Relaxed structures from a DFT study of Al on La's site in La2O3 (P-3m1)

They can include metastable forms, forms that only their symmetry keeps from distorting, and reference structures, such as a clean host or a free molecule. Many lattices were held, and may come from another functional. Learned potentials proposed many of the starting structures, and made any amorphous part.

A supercell with the defect (1 Al, 47 La and 72 O atoms), relaxed in r2SCAN:
120
Lattice="0 13.6321 0 11.8057 -6.816 0 0 -6.816 -12.254" pbc="T T T"
O 4.233 -6.978 -12.162
O 7.869 -6.837 -12.234
O 9.831 -3.407 -12.244
O 1.968 -3.04 -12.181
O 11.508 -0.162 -12.164
O 7.873 -0.021 -12.234
O 5.909 3.408 -12.242
La 9.859 -7.947 -10.767
La 7.859 -4.582 -10.753
La 0.007 -4.548 -10.791
La 3.929 -4.549 -10.792
La 11.769 -4.511 -10.763
La 1.969 -1.107 -10.751
La 5.881 -1.131 -10.766
La 7.883 2.233 -10.753
La 3.973 2.306 -10.762
La 1.969 5.715 -10.807
La 5.924 -7.957 -10.742
La 9.818 -1.141 -10.742
O 7.939 -9.144 -10.112
O 11.785 -9.094 -10.065
O 1.968 -5.658 -10.15
O 9.835 -5.683 -10.095
O 3.955 -2.278 -10.065
O 7.802 -2.327 -10.111
O 5.906 1.133 -10.095
O 1.968 1.243 -10.117
O 0.024 4.54 -10.065
O 3.913 4.541 -10.065
O 5.901 -5.656 -10.045
O 9.841 1.16 -10.044
O 5.933 -7.956 -8.262
O 9.821 -7.951 -8.319
O 0.009 -4.552 -8.3
O 3.927 -4.553 -8.3
O 7.866 -4.559 -8.281
O 11.787 -4.537 -8.289
O 1.968 -1.097 -8.268
O 5.92 -1.135 -8.317
O 9.809 -1.141 -8.261
O 3.954 2.278 -8.288
O 7.874 2.258 -8.28
O 1.969 5.731 -8.337
La 11.789 -9.086 -7.668
La 3.949 -2.27 -7.669
La 1.969 1.179 -7.694
La 0.021 4.573 -7.67
La 3.917 4.573 -7.668
La 1.968 7.97 -7.652
La 5.89 -5.678 -7.632
La 9.829 -5.697 -7.648
La 7.855 -2.295 -7.647
La 5.913 1.118 -7.647
La 9.85 1.139 -7.633
La 7.887 4.522 -7.647
O 11.742 -6.826 -6.155
O 4 -0.009 -6.154
O 1.968 3.473 -6.202
O 7.919 -6.811 -6.067
O 1.967 -3.375 -6.123
O 5.88 -3.384 -6.11
O 9.845 -3.437 -6.093
O 7.822 0.004 -6.068
O 5.897 3.381 -6.093
O 9.861 3.434 -6.113
O 0.015 6.798 -6.105
O 3.92 6.796 -6.103
La 1.968 -1.149 -4.761
La 11.772 -4.527 -4.748
La 3.967 2.288 -4.746
La 9.831 -7.948 -4.626
La 7.893 -4.566 -4.585
La 3.938 -4.512 -4.592
La 5.91 -1.133 -4.626
La 9.851 -1.147 -4.595
La 7.846 2.252 -4.586
La 11.801 2.304 -4.593
La 1.968 5.7 -4.633
La 5.887 5.669 -4.594
O 1.967 1.148 -4.206
O 7.889 -2.289 -3.951
O 7.853 4.527 -3.951
O 1.967 7.987 -3.961
O 9.905 -5.645 -3.918
O 0.065 -2.225 -3.94
O 3.87 -2.224 -3.939
O 9.841 1.136 -3.946
O 5.836 1.17 -3.919
O 0.006 4.481 -3.943
O 3.928 4.48 -3.943
O 5.898 7.951 -3.946
Al 1.967 1.145 -2.39
O 5.931 -1.152 -2.217
O 1.968 -0.634 -2.158
O 0.426 2.035 -2.155
O 3.509 2.034 -2.155
O 1.968 5.722 -2.23
O 9.811 5.665 -2.218
O -0.001 9.141 -2.154
O 3.937 9.142 -2.153
O 7.907 -4.572 -2.141
O 9.876 -1.159 -2.149
O 7.832 2.245 -2.14
O 5.866 5.656 -2.148
La 9.957 -5.709 -1.504
La 7.884 -2.285 -1.52
La 3.902 -2.152 -1.514
La 5.784 1.106 -1.504
La 9.842 1.138 -1.51
La 0.088 4.467 -1.515
La 3.847 4.464 -1.514
La 7.859 4.533 -1.52
La 1.968 7.979 -1.523
La 5.897 7.952 -1.509
La 0.036 11.481 -1.515
O 10.01 -3.509 -0.099
O 5.73 3.306 -0.098
O 1.969 10.44 -0.117
O 0.014 6.838 0.001
O 3.922 6.835 0.001

The perfect crystal (La2O3), relaxed in r2SCAN with the lattice held:
{"group": "P-3m1", "cell": {"a": 3.935, "c": 6.127}, "sites": [["La", "2d", "1/3", "2/3", 0.7538], ["O", "1a", 0, 0, 0], ["O", "2d", "1/3", "2/3", 0.3539]]}
